Relaxed structures from a DFT study of Al substituting for Si at the (101) twin boundary in MnP-type NiSi

They can include metastable forms and reference structures, such as a clean host or a free molecule. Learned potentials proposed many of the starting structures, and made any amorphous part.

A slab (AlNi112Si111), relaxed in r2SCAN with the first 40 atoms held:
224
Lattice="6.6893 7.5588 0 -6.6893 7.5588 0 0 0 38.27" pbc="T T F"
Ni -0.835 4.032 16.086
Ni -0.835 11.591 16.086
Ni 2.51 3.987 16.232
Si -2.513 5.596 16.167
Si 0.843 5.596 16.166
Si 4.176 5.596 16.167
Ni 2.51 11.546 16.232
Si 0.843 13.155 16.166
Ni -5.717 7.916 16.297
Ni -2.641 7.917 16.297
Ni 0.972 7.916 16.297
Ni 4.048 7.916 16.297
Ni -2.233 2.606 17.647
Ni 0.563 2.605 17.648
Ni -2.233 10.165 17.647
Ni 0.563 10.163 17.648
Si -0.835 8.24 17.679
Si 5.854 8.24 17.679
Si -4.179 8.942 17.774
Si 2.51 8.942 17.774
Si -4.178 5.164 18.203
Si 2.511 5.164 18.203
Si -0.835 4.461 18.295
Ni -2.232 6.383 18.331
Ni 0.562 6.382 18.329
Ni 4.457 6.383 18.331
Si -0.835 12.02 18.295
Ni 0.562 13.941 18.329
Ni -2.638 4.144 19.686
Ni 0.971 4.143 19.681
Ni -2.638 11.704 19.686
Ni 0.971 11.702 19.681
Si 0.845 1.825 19.814
Ni -4.18 7.777 19.752
Ni 2.509 7.777 19.752
Si -2.514 9.383 19.81
Si 0.845 9.383 19.814
Si 4.175 9.383 19.81
Ni -0.833 7.823 19.89
Ni 5.856 7.823 19.89
Ni -0.835 3.483 6.493
Ni 2.509 3.48 6.496
Si -4.181 5.72 6.548
Si 2.511 5.721 6.548
Ni -5.85 7.279 6.548
Ni -2.513 7.28 6.549
Ni 0.842 7.28 6.548
Ni 4.18 7.279 6.549
Ni -0.835 11.04 6.493
Ni 2.509 11.039 6.496
Si -0.836 5.726 6.551
Si -0.835 13.282 6.55
Si -0.835 1.274 7.085
Si -4.182 8.832 7.094
Si -0.836 8.831 7.086
Si 2.51 8.832 7.095
Si -2.506 3.148 7.88
Si 0.835 3.148 7.88
Si -2.506 10.706 7.88
Si 0.835 10.705 7.88
Si -2.507 6.268 8.539
Si 0.837 6.268 8.538
Si 4.184 6.268 8.539
Si 0.836 13.826 8.538
Ni -0.835 4.717 8.748
Ni 2.51 4.717 8.748
Ni -0.835 12.274 8.749
Ni 2.509 12.275 8.748
Ni 0.831 0.974 8.788
Ni -2.503 8.533 8.788
Ni 0.832 8.533 8.788
Ni 4.188 8.533 8.788
Ni -4.18 6.922 10.15
Ni 2.51 6.922 10.15
Ni -2.508 3.211 10.178
Ni 0.836 3.211 10.178
Ni -0.835 6.919 10.156
Ni 5.854 6.919 10.156
Ni -2.508 10.769 10.178
Ni 0.836 10.769 10.178
Si -0.837 1.619 10.32
Si -4.181 9.183 10.303
Si -0.837 9.177 10.319
Si 2.509 9.183 10.303
Si -0.834 4.714 10.988
Si 2.511 4.719 10.983
Si -0.834 12.272 10.988
Si 2.511 12.278 10.983
Si -5.854 6.637 11.705
Si -2.505 6.638 11.704
Si 0.835 6.638 11.704
Si 4.184 6.638 11.705
Si 0.837 2.176 12.283
Si -2.505 9.734 12.283
Si 0.837 9.734 12.283
Si 4.184 9.734 12.283
Ni -4.18 8.157 12.445
Ni 2.51 8.157 12.445
Ni -0.834 8.155 12.487
Ni 5.856 8.155 12.488
Ni -2.512 4.43 12.55
Ni 0.845 4.431 12.551
Ni -2.512 11.989 12.55
Ni 0.845 11.99 12.551
Ni -0.836 2.787 13.849
Ni -0.836 10.346 13.848
Ni -4.18 10.383 13.854
Ni 2.509 10.383 13.854
Ni -5.858 6.643 13.975
Ni -2.504 6.643 13.975
Ni 0.832 6.643 13.975
Ni 4.186 6.643 13.975
Si -0.836 5.077 14.112
Si -0.835 12.636 14.112
Si -4.18 5.074 14.173
Si 2.509 5.074 14.173
Si -4.18 8.181 14.674
Si 2.51 8.181 14.674
Si -0.835 8.145 14.798
Si 5.854 8.145 14.798
Si 0.835 2.522 15.406
Si -2.506 10.081 15.405
Si 0.834 10.081 15.405
Si 4.183 10.08 15.405
Si -2.505 6.311 20.571
Si 0.835 6.308 20.569
Si 4.185 6.31 20.572
Si 0.832 13.866 20.57
Si -0.833 4.372 21.175
Si -0.833 11.929 21.18
Si 2.507 4.407 21.303
Si 2.508 11.967 21.301
Si -4.182 8.863 21.811
Si 2.511 8.862 21.811
Si -0.834 1.302 21.87
Si -0.835 8.865 21.87
Ni -2.502 2.868 22.007
Ni 0.83 2.869 22.009
Ni -2.505 10.428 22.012
Ni 0.834 10.428 22.008
Ni -4.184 6.613 22.12
Ni -0.833 6.578 22.125
Ni 2.507 6.611 22.123
Ni -0.834 14.134 22.129
Ni -2.515 8.22 23.437
Ni 0.848 8.22 23.445
Ni 4.177 8.214 23.437
Ni -0.829 4.374 23.482
Ni 2.503 4.374 23.532
Ni -5.845 8.217 23.451
Ni -0.827 11.934 23.49
Ni 2.509 11.935 23.527
Si 4.183 5.948 23.673
Si -2.505 5.954 23.664
Si 0.836 5.966 23.688
Si 0.839 13.523 23.688
Si -2.503 2.856 24.272
Si 0.833 2.861 24.282
Si -2.51 10.421 24.281
Si 0.839 10.424 24.281
Si -4.183 8.503 25.023
Si -0.828 8.504 25.003
Si 2.508 8.5 25.02
Si 5.855 8.493 25.017
Si -4.17 5.414 25.637
Si -0.833 5.403 25.612
Si 2.489 5.409 25.648
Si -0.829 12.964 25.632
Ni -0.844 3.145 25.841
Ni -5.85 6.989 25.833
Ni -2.499 6.998 25.759
Ni 0.828 6.988 25.833
Ni 4.178 6.986 25.762
Ni -0.84 10.71 25.837
Ni 2.521 10.71 25.844
Ni 2.51 3.148 25.853
Ni -2.481 4.747 27.182
Ni 4.172 4.73 27.163
Ni 0.8 4.791 27.202
Ni 0.86 12.373 27.181
Ni -4.198 8.487 27.292
Ni -0.809 8.494 27.265
Ni 2.507 8.472 27.284
Ni 5.856 8.475 27.291
Si 0.824 2.5 27.409
Si 0.852 10.075 27.4
Si -2.502 10.058 27.498
Si 4.178 10.057 27.462
Si 4.177 6.908 27.992
Si -2.477 6.976 27.985
Si -5.838 6.984 28.191
Si 0.779 7.006 28.197
Si 2.492 5.044 28.744
Si -0.852 12.547 28.744
Si -0.859 5.04 28.8
Si -4.121 5.115 28.756
Si -0.866 1.973 29.408
Ni 0.83 3.51 29.417
Si -4.184 9.541 29.42
Si 2.502 9.508 29.425
Ni 0.967 11.163 29.36
Al -0.744 9.594 29.488
Ni -2.543 3.575 29.605
Ni 2.668 7.196 29.624
Ni 5.67 7.189 29.631
Ni -2.582 11.157 29.637
Ni -3.918 7.236 29.698
Ni -1.12 7.187 29.75
Si 4.174 5.791 30.865
Ni -0.437 12.545 30.939
Ni -0.438 4.994 31.006
Ni 2.088 5.031 30.972
Si -2.517 5.755 31.018
Si -5.879 6.946 31.039
Si 0.821 6.935 31.039
Ni 2.092 12.607 30.993
Si -2.522 8.931 31.175
Si 4.161 9.485 31.357
Ni -0.413 1.311 31.473
Ni -4.684 8.822 31.509
Ni 2.064 8.806 31.503
Ni -0.379 8.758 31.648
Si 0.815 10.679 31.598
Si 0.863 3.178 31.711

A slab (AlNi112Si111), relaxed in r2SCAN with the first 40 atoms held:
224
Lattice="6.6893 7.5588 0 -6.6893 7.5588 0 0 0 38.27" pbc="T T F"
Ni -0.835 4.032 16.086
Ni -0.835 11.591 16.086
Ni 2.51 3.987 16.232
Si -2.513 5.596 16.167
Si 0.843 5.596 16.166
Si 4.176 5.596 16.167
Ni 2.51 11.546 16.232
Si 0.843 13.155 16.166
Ni -5.717 7.916 16.297
Ni -2.641 7.917 16.297
Ni 0.972 7.916 16.297
Ni 4.048 7.916 16.297
Ni -2.233 2.606 17.647
Ni 0.563 2.605 17.648
Ni -2.233 10.165 17.647
Ni 0.563 10.163 17.648
Si -0.835 8.24 17.679
Si 5.854 8.24 17.679
Si -4.179 8.942 17.774
Si 2.51 8.942 17.774
Si -4.178 5.164 18.203
Si 2.511 5.164 18.203
Si -0.835 4.461 18.295
Ni -2.232 6.383 18.331
Ni 0.562 6.382 18.329
Ni 4.457 6.383 18.331
Si -0.835 12.02 18.295
Ni 0.562 13.941 18.329
Ni -2.638 4.144 19.686
Ni 0.971 4.143 19.681
Ni -2.638 11.704 19.686
Ni 0.971 11.702 19.681
Si 0.845 1.825 19.814
Ni -4.18 7.777 19.752
Ni 2.509 7.777 19.752
Si -2.514 9.383 19.81
Si 0.845 9.383 19.814
Si 4.175 9.383 19.81
Ni -0.833 7.823 19.89
Ni 5.856 7.823 19.89
Ni -0.835 3.485 6.493
Ni 2.509 3.482 6.496
Si -4.181 5.722 6.548
Si 2.511 5.723 6.548
Ni -5.85 7.281 6.548
Ni -2.513 7.281 6.548
Ni 0.842 7.281 6.548
Ni 4.18 7.281 6.548
Ni -0.835 11.041 6.493
Ni 2.509 11.04 6.496
Si -0.835 13.284 6.55
Si -0.835 5.727 6.55
Si -0.835 1.276 7.084
Si -4.182 8.834 7.094
Si -0.836 8.832 7.086
Si 2.51 8.834 7.094
Si -2.506 3.15 7.88
Si 0.835 3.149 7.88
Si -2.506 10.708 7.88
Si 0.836 10.707 7.88
Si -2.507 6.269 8.539
Si 0.837 6.269 8.538
Si 4.184 6.269 8.539
Si 0.836 13.828 8.538
Ni -0.835 4.718 8.748
Ni 2.51 4.718 8.747
Ni -0.835 12.276 8.748
Ni 2.509 12.277 8.747
Ni 0.831 0.976 8.788
Ni -2.503 8.535 8.788
Ni 0.832 8.534 8.788
Ni 4.188 8.535 8.788
Ni -4.18 6.923 10.15
Ni 2.51 6.923 10.15
Ni -2.508 3.212 10.177
Ni 0.836 3.212 10.178
Ni -0.835 6.92 10.156
Ni 5.854 6.92 10.156
Ni -2.508 10.771 10.178
Ni 0.836 10.771 10.178
Si -0.837 1.62 10.32
Si -4.181 9.184 10.303
Si -0.837 9.179 10.319
Si 2.509 9.184 10.303
Si -4.178 4.72 10.983
Si -0.834 4.715 10.988
Si 2.511 4.72 10.983
Si -0.834 12.273 10.988
Si -5.854 6.638 11.704
Si -2.505 6.639 11.704
Si 0.835 6.639 11.704
Si 4.184 6.639 11.705
Si 0.837 2.177 12.283
Si -2.505 9.735 12.283
Si 0.837 9.735 12.282
Si 4.184 9.735 12.283
Ni -4.18 8.158 12.445
Ni 2.51 8.158 12.445
Ni -0.834 8.156 12.487
Ni 5.856 8.156 12.487
Ni -2.512 4.431 12.55
Ni 0.845 4.432 12.55
Ni -2.512 11.99 12.55
Ni 0.845 11.991 12.55
Ni -0.836 2.787 13.848
Ni -0.836 10.346 13.848
Ni -4.18 10.383 13.854
Ni 2.509 10.383 13.854
Ni -5.858 6.644 13.975
Ni -2.504 6.643 13.975
Ni 0.832 6.644 13.975
Ni 4.186 6.643 13.975
Si -0.835 5.078 14.112
Si -0.835 12.636 14.112
Si -4.18 5.075 14.173
Si 2.51 5.075 14.173
Si -4.18 8.181 14.673
Si 2.51 8.181 14.673
Si -0.835 8.146 14.798
Si 5.854 8.146 14.798
Si 0.835 2.522 15.405
Si -2.506 10.081 15.405
Si 0.835 10.081 15.405
Si 4.183 10.081 15.405
Si -2.505 6.31 20.571
Si 0.835 6.308 20.569
Si 4.185 6.31 20.571
Si 0.832 13.867 20.57
Si -0.832 4.372 21.176
Si -0.834 11.932 21.18
Si 2.508 4.409 21.303
Si 2.507 11.967 21.3
Si -4.18 8.863 21.811
Si 2.509 8.863 21.813
Si -0.834 1.305 21.87
Si -0.834 8.864 21.869
Ni -2.503 2.87 22.006
Ni 0.833 2.87 22.01
Ni -2.503 10.429 22.007
Ni 0.831 10.428 22.01
Ni -4.183 6.612 22.119
Ni -0.834 6.576 22.125
Ni 2.509 6.613 22.123
Ni -0.835 14.136 22.128
Ni -5.844 8.221 23.45
Ni -2.513 8.218 23.433
Ni 0.843 8.221 23.45
Ni 4.177 8.218 23.437
Ni -0.828 4.373 23.483
Ni 2.509 4.381 23.532
Ni -0.831 11.939 23.49
Ni 2.505 11.933 23.526
Si -2.505 5.951 23.665
Si 0.837 5.965 23.683
Si 4.185 5.958 23.682
Si 0.837 13.524 23.684
Si -2.506 2.859 24.271
Si 0.837 2.866 24.284
Si -2.506 10.421 24.272
Si 0.832 10.424 24.284
Si -4.176 8.508 25.019
Si -0.838 8.502 25.013
Si 2.512 8.499 25.021
Si 5.854 8.494 25.015
Si -4.183 5.407 25.633
Si -0.834 5.399 25.619
Si 2.51 5.419 25.648
Si -0.836 12.97 25.635
Ni -0.845 3.145 25.839
Ni 2.521 3.157 25.846
Ni -5.846 6.994 25.821
Ni -2.507 6.989 25.758
Ni 0.826 6.994 25.82
Ni 4.183 6.991 25.791
Ni -0.848 10.712 25.841
Ni 2.518 10.707 25.844
Ni -2.504 4.733 27.177
Ni 0.841 4.794 27.177
Ni 4.185 4.755 27.203
Ni 0.832 12.353 27.177
Ni -0.822 0.941 27.281
Ni -4.172 8.498 27.287
Ni -0.842 8.498 27.286
Ni 2.499 8.5 27.281
Si 0.842 2.506 27.392
Si 0.831 10.064 27.392
Si -2.507 10.081 27.483
Si 4.183 10.057 27.478
Si -2.506 6.932 27.987
Si 4.183 6.963 28.043
Si -5.814 6.992 28.148
Si 0.799 6.992 28.148
Si -4.173 5.05 28.744
Si -0.84 5.05 28.746
Si 2.508 5.074 28.779
Si -0.831 12.632 28.78
Si -0.822 1.994 29.441
Ni 0.837 3.533 29.378
Si -4.174 9.553 29.444
Si -0.843 9.554 29.442
Si 2.495 9.553 29.443
Ni 0.839 11.092 29.378
Ni -2.508 3.59 29.617
Ni -3.985 7.221 29.636
Ni -1.03 7.222 29.637
Ni 2.58 7.252 29.587
Ni 5.783 7.253 29.589
Ni -2.508 11.17 29.607
Si -2.507 5.852 30.899
Al 4.182 6.024 30.948
Ni -0.456 5.019 30.962
Ni 2.042 5.032 30.971
Ni -0.367 12.59 30.972
Ni 2.131 12.578 30.961
Si -5.824 6.949 31.073
Si 0.809 6.949 31.073
Si 4.183 9.512 31.37
Si -2.507 9.617 31.39
Ni -0.414 1.233 31.526
Ni -4.6 8.847 31.521
Ni -0.413 8.849 31.52
Ni 2.091 8.79 31.527
Si 0.797 3.126 31.632
Si 0.883 10.685 31.631

A slab (AlNi112Si111), relaxed in r2SCAN with the first 40 atoms held:
224
Lattice="6.6893 7.5588 0 -6.6893 7.5588 0 0 0 38.27" pbc="T T F"
Ni -0.835 4.032 16.086
Ni -0.835 11.591 16.086
Ni 2.51 3.987 16.232
Si -2.513 5.596 16.167
Si 0.843 5.596 16.166
Si 4.176 5.596 16.167
Ni 2.51 11.546 16.232
Si 0.843 13.155 16.166
Ni -5.717 7.916 16.297
Ni -2.641 7.917 16.297
Ni 0.972 7.916 16.297
Ni 4.048 7.916 16.297
Ni -2.233 2.606 17.647
Ni 0.563 2.605 17.648
Ni -2.233 10.165 17.647
Ni 0.563 10.163 17.648
Si -0.835 8.24 17.679
Si 5.854 8.24 17.679
Si -4.179 8.942 17.774
Si 2.51 8.942 17.774
Si -4.178 5.164 18.203
Si 2.511 5.164 18.203
Si -0.835 4.461 18.295
Ni -2.232 6.383 18.331
Ni 0.562 6.382 18.329
Ni 4.457 6.383 18.331
Si -0.835 12.02 18.295
Ni 0.562 13.941 18.329
Ni -2.638 4.144 19.686
Ni 0.971 4.143 19.681
Ni -2.638 11.704 19.686
Ni 0.971 11.702 19.681
Si 0.845 1.825 19.814
Ni -4.18 7.777 19.752
Ni 2.509 7.777 19.752
Si -2.514 9.383 19.81
Si 0.845 9.383 19.814
Si 4.175 9.383 19.81
Ni -0.833 7.823 19.89
Ni 5.856 7.823 19.89
Ni 2.515 3.455 6.484
Ni -0.835 3.608 6.496
Si -4.379 5.665 6.533
Si 2.711 5.667 6.534
Si -0.836 5.902 6.546
Ni -2.749 7.222 6.513
Ni 1.077 7.221 6.511
Ni -0.836 10.967 6.485
Ni 2.503 11.011 6.484
Si -0.835 13.181 6.53
Ni -5.979 7.27 6.551
Ni 4.31 7.272 6.552
Si -0.834 1.376 7.013
Al -0.837 8.632 7.146
Si -4.3 8.823 7.083
Si 2.627 8.821 7.086
Si -2.498 3.184 7.882
Si 0.828 3.184 7.882
Si -2.509 10.65 7.869
Si 0.836 10.649 7.869
Si -2.569 6.279 8.527
Si 0.898 6.28 8.525
Si 4.233 6.263 8.556
Si 0.787 13.82 8.555
Ni 2.547 4.708 8.742
Ni -0.835 4.79 8.723
Ni 2.472 12.265 8.742
Ni 0.774 0.987 8.787
Ni -2.649 8.52 8.81
Ni 0.974 8.52 8.811
Ni 4.246 8.546 8.788
Ni -0.835 12.215 8.758
Ni -0.836 6.932 10.11
Ni -2.491 3.234 10.177
Ni 0.819 3.235 10.177
Ni -4.238 6.913 10.159
Ni 2.566 6.913 10.159
Ni 5.855 6.912 10.173
Si -0.838 9.165 10.249
Ni -2.52 10.74 10.174
Ni 0.846 10.74 10.174
Si -4.239 9.186 10.328
Si 2.565 9.186 10.327
Si -0.836 1.625 10.353
Si -0.835 4.741 10.971
Si 2.523 4.713 10.983
Si -0.834 12.245 10.994
Si 2.498 12.272 10.982
Si 4.201 6.618 11.731
Si -2.518 6.655 11.681
Si 0.847 6.655 11.68
Si 0.818 14.176 11.731
Si 0.831 2.19 12.296
Si -2.503 9.718 12.271
Si 0.834 9.718 12.271
Si 4.19 9.748 12.297
Ni -4.195 8.157 12.449
Ni 2.525 8.157 12.449
Ni -2.508 4.447 12.539
Ni 0.84 4.448 12.54
Ni -0.834 8.147 12.467
Ni 5.856 8.159 12.503
Ni -2.51 11.972 12.558
Ni 0.842 11.972 12.559
Ni -0.836 10.338 13.842
Ni -0.836 2.794 13.855
Ni -4.177 10.383 13.853
Ni 2.506 10.383 13.852
Ni -5.861 6.643 13.989
Ni -2.508 6.644 13.963
Ni 0.835 6.645 13.964
Ni 4.188 6.642 13.988
Si -0.836 5.086 14.113
Si -0.836 12.63 14.114
Si -4.179 5.074 14.171
Si 2.508 5.074 14.171
Si -4.18 8.182 14.676
Si 2.51 8.182 14.676
Si -0.835 8.14 14.785
Si 5.854 8.149 14.809
Si 0.838 2.524 15.407
Si -2.503 10.079 15.404
Si 0.831 10.079 15.404
Si 4.179 10.083 15.406
Si -2.505 6.311 20.572
Si 0.834 6.308 20.57
Si 4.184 6.311 20.572
Si 0.834 13.866 20.57
Si -0.834 4.372 21.178
Si -0.834 11.931 21.178
Si 2.508 4.408 21.302
Si 2.508 11.967 21.302
Si -4.18 8.863 21.809
Si 2.51 8.863 21.809
Si -0.835 1.306 21.867
Si -0.836 8.865 21.867
Ni -2.504 2.869 22.01
Ni 0.832 2.871 22.004
Ni -2.504 10.428 22.009
Ni 0.832 10.429 22.004
Ni -4.183 6.613 22.123
Ni -0.834 6.577 22.128
Ni 2.506 6.613 22.123
Ni -0.834 14.136 22.129
Ni -5.845 8.218 23.443
Ni -2.513 8.216 23.438
Ni 0.844 8.218 23.443
Ni 4.177 8.216 23.439
Ni -0.828 4.377 23.49
Ni 2.505 4.377 23.531
Ni -0.828 11.936 23.49
Ni 2.505 11.936 23.531
Si -2.505 5.95 23.669
Si 0.837 5.966 23.692
Si 4.184 5.95 23.669
Si 0.837 13.525 23.692
Si -2.506 2.86 24.275
Si 0.835 2.861 24.274
Si -2.506 10.419 24.275
Si 0.835 10.42 24.274
Si -0.828 0.939 25.004
Si -4.186 8.503 25.011
Si -0.828 8.497 25.004
Si 2.504 8.503 25.011
Si -4.188 5.413 25.646
Si -0.829 5.405 25.632
Si 2.501 5.413 25.646
Si -0.829 12.964 25.632
Ni -0.837 3.151 25.837
Ni 2.509 3.154 25.844
Ni -5.855 6.988 25.838
Ni -2.508 6.994 25.758
Ni 0.834 6.988 25.838
Ni 4.182 6.994 25.758
Ni -0.837 10.709 25.837
Ni 2.509 10.713 25.844
Ni -2.505 4.74 27.178
Ni 4.184 4.74 27.178
Ni 0.836 4.794 27.214
Ni 0.836 12.353 27.214
Ni -4.194 8.472 27.277
Ni -0.821 8.472 27.274
Ni 2.495 8.472 27.277
Ni 5.868 8.472 27.274
Si 0.838 2.508 27.406
Si -2.509 10.056 27.442
Si 0.838 10.066 27.406
Si 4.181 10.056 27.442
Si -2.505 6.923 27.981
Si 4.184 6.923 27.981
Si -5.852 6.98 28.199
Si 0.837 6.98 28.199
Si -4.161 5.038 28.789
Si -0.852 5.038 28.793
Si 2.528 5.038 28.789
Si -0.852 12.597 28.793
Si -0.849 1.982 29.335
Si -4.171 9.539 29.35
Si -0.849 9.542 29.336
Si 2.518 9.539 29.349
Ni 0.837 3.504 29.45
Ni 0.837 11.062 29.45
Ni -2.509 3.543 29.617
Ni -2.509 11.101 29.617
Ni -3.928 7.231 29.693
Ni -1.084 7.233 29.693
Ni 2.761 7.231 29.693
Ni 5.606 7.233 29.693
Ni -0.409 5.07 30.997
Ni 2.092 5.074 30.993
Si -2.503 5.746 30.986
Si 4.186 5.746 30.986
Ni -0.409 12.629 30.997
Ni 2.092 12.633 30.993
Si -5.852 7.02 31.051
Si 0.837 7.021 31.051
Si -2.5 8.928 31.165
Si 4.19 8.927 31.165
Ni -0.333 1.414 31.408
Ni -4.663 8.953 31.431
Ni -0.333 8.972 31.409
Ni 2.026 8.954 31.43
Si 0.859 3.303 31.799
Si 0.858 10.862 31.799

A slab (AlNi112Si111), relaxed in r2SCAN with the first 40 atoms held:
224
Lattice="6.6893 7.5588 0 -6.6893 7.5588 0 0 0 38.27" pbc="T T F"
Ni -0.835 4.032 16.086
Ni -0.835 11.591 16.086
Ni 2.51 3.987 16.232
Si -2.513 5.596 16.167
Si 0.843 5.596 16.166
Si 4.176 5.596 16.167
Ni 2.51 11.546 16.232
Si 0.843 13.155 16.166
Ni -5.717 7.916 16.297
Ni -2.641 7.917 16.297
Ni 0.972 7.916 16.297
Ni 4.048 7.916 16.297
Ni -2.233 2.606 17.647
Ni 0.563 2.605 17.648
Ni -2.233 10.165 17.647
Ni 0.563 10.163 17.648
Si -0.835 8.24 17.679
Si 5.854 8.24 17.679
Si -4.179 8.942 17.774
Si 2.51 8.942 17.774
Si -4.178 5.164 18.203
Si 2.511 5.164 18.203
Si -0.835 4.461 18.295
Ni -2.232 6.383 18.331
Ni 0.562 6.382 18.329
Ni 4.457 6.383 18.331
Si -0.835 12.02 18.295
Ni 0.562 13.941 18.329
Ni -2.638 4.144 19.686
Ni 0.971 4.143 19.681
Ni -2.638 11.704 19.686
Ni 0.971 11.702 19.681
Si 0.845 1.825 19.814
Ni -4.18 7.777 19.752
Ni 2.509 7.777 19.752
Si -2.514 9.383 19.81
Si 0.845 9.383 19.814
Si 4.175 9.383 19.81
Ni -0.833 7.823 19.89
Ni 5.856 7.823 19.89
Ni -0.835 3.481 6.494
Ni 2.509 3.48 6.497
Si -4.179 5.721 6.549
Si 2.509 5.721 6.549
Ni -5.848 7.279 6.549
Ni -2.51 7.279 6.549
Ni 0.84 7.279 6.548
Ni 4.178 7.28 6.549
Ni -0.835 11.042 6.494
Ni 2.509 11.039 6.497
Si -0.835 5.724 6.551
Si -0.835 13.284 6.551
Si -0.836 1.273 7.086
Si -4.18 8.832 7.095
Si -0.835 8.832 7.086
Si 2.508 8.832 7.095
Si -2.506 3.147 7.881
Si 0.835 3.147 7.88
Si -2.506 10.707 7.881
Si 0.835 10.706 7.88
Si -2.506 6.268 8.539
Si 0.837 6.268 8.539
Si 4.183 6.268 8.539
Si 0.837 13.827 8.539
Ni -0.835 4.716 8.749
Ni 2.509 4.717 8.748
Ni -0.835 12.275 8.749
Ni 2.51 12.275 8.748
Ni 0.832 0.974 8.789
Ni -2.502 8.533 8.789
Ni 0.831 8.533 8.789
Ni 4.187 8.533 8.789
Ni -2.508 3.211 10.178
Ni 0.836 3.211 10.178
Ni -4.18 6.922 10.15
Ni -0.835 6.919 10.156
Ni 2.509 6.922 10.15
Ni 5.854 6.919 10.156
Ni -2.508 10.77 10.178
Ni 0.836 10.77 10.178
Si -0.837 1.619 10.32
Si -4.181 9.183 10.304
Si -0.837 9.178 10.32
Si 2.508 9.183 10.304
Si -0.834 4.713 10.988
Si 2.511 4.719 10.983
Si -0.834 12.272 10.988
Si 2.511 12.278 10.983
Si -5.854 6.637 11.705
Si -2.505 6.638 11.705
Si 0.835 6.637 11.705
Si 4.184 6.638 11.705
Si 0.837 2.176 12.283
Si -2.505 9.734 12.283
Si 0.837 9.735 12.283
Si 4.184 9.734 12.283
Ni -4.18 8.157 12.446
Ni 2.51 8.157 12.446
Ni -0.834 8.156 12.488
Ni 5.856 8.155 12.488
Ni -2.512 4.43 12.551
Ni 0.845 4.431 12.551
Ni -2.512 11.989 12.551
Ni 0.845 11.99 12.551
Ni -0.836 2.787 13.848
Ni -0.836 10.346 13.849
Ni -4.18 10.383 13.854
Ni 2.509 10.383 13.854
Ni -5.858 6.643 13.976
Ni -2.504 6.643 13.975
Ni 0.832 6.643 13.976
Ni 4.186 6.643 13.975
Si -0.836 5.077 14.112
Si -0.836 12.636 14.112
Si -4.18 5.074 14.173
Si 2.51 5.074 14.173
Si -4.18 8.181 14.674
Si 2.51 8.181 14.674
Si -0.835 8.145 14.798
Si 5.854 8.145 14.798
Si 0.834 2.522 15.406
Si -2.506 10.081 15.405
Si 0.834 10.081 15.405
Si 4.183 10.08 15.405
Si -2.505 6.31 20.572
Si 0.832 6.307 20.57
Si 4.185 6.311 20.574
Si 0.836 13.866 20.569
Si -0.834 4.374 21.18
Si -0.833 11.932 21.18
Si 2.508 4.41 21.304
Si 2.509 11.969 21.303
Si -4.176 8.865 21.808
Si 2.507 8.865 21.806
Si -0.83 1.307 21.865
Si -0.84 8.868 21.866
Ni -2.502 2.87 22.003
Ni 0.834 2.873 22.004
Ni -2.504 10.432 22.014
Ni 0.831 10.432 22.002
Ni -4.181 6.614 22.124
Ni -0.835 6.579 22.13
Ni 2.502 6.614 22.123
Ni -0.829 14.137 22.129
Ni -5.833 8.223 23.438
Ni -2.514 8.226 23.444
Ni 0.835 8.222 23.435
Ni 4.178 8.217 23.425
Ni -0.832 4.382 23.493
Ni 2.503 4.382 23.535
Ni -0.825 11.94 23.492
Ni 2.51 11.942 23.534
Si 4.184 5.949 23.661
Si -2.505 5.962 23.677
Si 0.834 5.971 23.7
Si 0.841 13.528 23.699
Si -2.505 2.859 24.264
Si 0.839 2.866 24.271
Si -2.507 10.431 24.286
Si 0.832 10.424 24.269
Si -0.824 0.941 24.978
Si -4.184 8.512 25.023
Si -0.827 8.507 25.006
Si 2.5 8.505 24.983
Si -0.832 5.415 25.639
Si -0.824 12.968 25.644
Si -4.182 5.423 25.653
Si 2.494 5.417 25.657
Ni 4.181 6.998 25.735
Ni -0.834 3.156 25.828
Ni -5.849 6.996 25.834
Ni -2.506 7.009 25.772
Ni 0.831 6.996 25.843
Ni -0.827 10.716 25.844
Ni 2.51 10.718 25.835
Ni 2.499 3.159 25.855
Ni 4.183 4.736 27.185
Ni -2.501 4.786 27.196
Ni 0.818 4.8 27.234
Ni 2.508 8.47 27.235
Ni 5.866 8.473 27.233
Ni 0.854 12.355 27.238
Ni -4.207 8.495 27.296
Ni -0.813 8.492 27.275
Si 0.825 2.521 27.427
Si 0.856 10.081 27.417
Si 4.186 10.086 27.396
Si -2.517 10.061 27.458
Si 4.192 6.916 27.942
Si -2.502 6.97 28.003
Si -5.849 6.997 28.192
Si 0.842 6.998 28.215
Si 2.518 5.037 28.798
Si -4.166 5.089 28.826
Si -0.847 5.1 28.839
Si -0.84 12.59 28.803
Si -0.947 1.981 29.264
Si 2.606 9.527 29.256
Si -0.816 9.566 29.306
Si -4.206 9.58 29.4
Ni 0.762 3.493 29.481
Ni 0.903 11.056 29.51
Ni -2.52 3.623 29.602
Ni 2.771 7.257 29.622
Ni 5.631 7.251 29.617
Ni -2.491 11.086 29.603
Ni -3.936 7.276 29.709
Ni -1.086 7.29 29.722
Ni 2.164 5.042 30.965
Ni -0.384 5.055 31.043
Si -2.473 5.773 30.96
Ni -0.444 12.692 30.986
Ni 2.081 12.735 31.042
Si -5.908 7.095 31.054
Si -2.48 8.978 31.144
Al 0.91 7.118 31.206
Ni -0.366 1.56 31.289
Si 4.172 5.946 31.251
Ni 2.126 9.271 31.318
Si 4.185 8.363 31.389
Ni -0.303 9.191 31.389
Ni -4.658 8.942 31.492
Si 0.981 3.341 31.826
Si 0.817 11.047 31.898
